Relaxed structures: Fm-3m NaF(100) on I-42d AgGaSe2(110)

9 cells of NaF(100) on 2 of AgGaSe2(110), with [01-3] along [1-11]; the film is strained by +4.3% and −4.5% in the plane and +0.2% along its normal. The learned potential PET-MAD placed the film on the substrate, for up to three pairs of terminations. DFT then relaxed up to 6 Å on each side of the interface, with the rest of the substrate held and the rest of the film rigid, and the same atoms of each slab alone.

The strained slab of Fm-3m NaF(100) alone (72 F and 72 Na atoms), relaxed in r2SCAN+rVV10:
144
Lattice="6.9204 0 0 3.4195 13.3908 0 0 0 30.24" pbc="T T F"
Na 3.425 0.718 7.129
F 5.538 1.462 7.112
Na 0.73 2.206 7.129
F 2.842 2.949 7.113
Na 4.954 3.692 7.128
F 7.067 4.437 7.112
Na 2.259 5.181 7.13
F 4.372 5.925 7.112
Na 6.484 6.669 7.129
F 8.596 7.413 7.114
Na 3.788 8.156 7.128
F 5.9 8.901 7.112
Na 8.012 9.645 7.131
F 3.204 10.388 7.113
Na 5.317 11.132 7.128
F 7.429 11.877 7.113
Na 9.541 12.62 7.129
F 4.733 13.364 7.112
F 3.426 0.718 9.412
Na 5.539 1.461 9.407
F 0.731 2.206 9.412
Na 2.843 2.949 9.412
F 4.955 3.693 9.412
Na 7.067 4.437 9.407
F 2.259 5.181 9.412
Na 4.372 5.924 9.407
F 6.484 6.669 9.411
Na 8.596 7.413 9.41
F 3.788 8.157 9.411
Na 5.9 8.901 9.407
F 8.013 9.645 9.412
Na 3.205 10.388 9.408
F 5.317 11.133 9.411
Na 7.429 11.877 9.41
F 9.542 12.621 9.412
Na 4.733 13.365 9.407
Na 3.426 0.718 11.701
F 5.539 1.462 11.699
Na 0.73 2.206 11.7
F 2.843 2.95 11.7
Na 4.955 3.694 11.7
F 7.068 4.438 11.7
Na 2.259 5.182 11.701
F 4.372 5.926 11.7
Na 6.484 6.67 11.7
F 8.597 7.414 11.7
Na 3.788 8.158 11.7
F 5.901 8.902 11.699
Na 8.013 9.646 11.701
F 3.205 10.389 11.7
Na 5.317 11.133 11.7
F 7.43 11.877 11.7
Na 9.542 12.621 11.7
F 4.734 13.365 11.699
F 3.428 0.718 13.988
Na 5.54 1.462 13.988
F 0.732 2.206 13.988
Na 2.845 2.95 13.988
F 4.957 3.694 13.988
Na 7.069 4.438 13.988
F 2.261 5.182 13.988
Na 4.373 5.926 13.988
F 6.486 6.67 13.988
Na 8.598 7.414 13.988
F 3.79 8.158 13.988
Na 5.902 8.902 13.988
F 8.014 9.645 13.988
Na 3.206 10.389 13.988
F 5.319 11.133 13.988
Na 7.431 11.877 13.988
F 9.543 12.621 13.988
Na 4.735 13.365 13.988
Na 3.428 0.718 16.265
F 5.54 1.462 16.265
Na 0.732 2.206 16.265
F 2.845 2.95 16.265
Na 4.957 3.694 16.265
F 7.069 4.438 16.265
Na 2.261 5.182 16.265
F 4.373 5.926 16.265
Na 6.486 6.67 16.265
F 8.598 7.414 16.265
Na 3.79 8.158 16.265
F 5.902 8.902 16.265
Na 8.014 9.645 16.265
F 3.206 10.389 16.265
Na 5.319 11.133 16.265
F 7.431 11.877 16.265
Na 9.543 12.621 16.265
F 4.735 13.365 16.265
F 3.428 0.718 18.543
Na 5.54 1.462 18.543
F 0.732 2.206 18.543
Na 2.845 2.95 18.543
F 4.957 3.694 18.543
Na 7.069 4.438 18.543
F 2.261 5.182 18.543
Na 4.373 5.926 18.543
F 6.486 6.67 18.543
Na 8.598 7.414 18.543
F 3.79 8.158 18.543
Na 5.902 8.902 18.543
F 8.014 9.645 18.543
Na 3.206 10.389 18.543
F 5.319 11.133 18.543
Na 7.431 11.877 18.543
F 9.543 12.621 18.543
Na 4.735 13.365 18.543
Na 3.433 0.722 20.835
F 5.547 1.465 20.829
Na 0.737 2.21 20.835
F 2.851 2.953 20.829
Na 4.962 3.698 20.835
F 7.075 4.441 20.829
Na 2.266 5.186 20.835
F 4.38 5.929 20.829
Na 6.49 6.673 20.835
F 8.604 7.417 20.829
Na 3.795 8.161 20.835
F 5.908 8.905 20.829
Na 8.019 9.649 20.835
F 3.213 10.393 20.829
Na 5.323 11.137 20.835
F 7.437 11.88 20.829
Na 9.548 12.625 20.835
F 4.742 13.368 20.829
F 3.428 0.718 23.143
Na 5.539 1.462 23.108
F 0.732 2.206 23.143
Na 2.843 2.95 23.108
F 4.957 3.694 23.143
Na 7.068 4.438 23.108
F 2.261 5.182 23.143
Na 4.372 5.925 23.108
F 6.486 6.67 23.143
Na 8.597 7.413 23.108
F 3.79 8.158 23.143
Na 5.901 8.901 23.108
F 8.014 9.646 23.143
Na 3.205 10.389 23.108
F 5.319 11.134 23.143
Na 7.43 11.877 23.108
F 9.543 12.621 23.143
Na 4.734 13.365 23.108
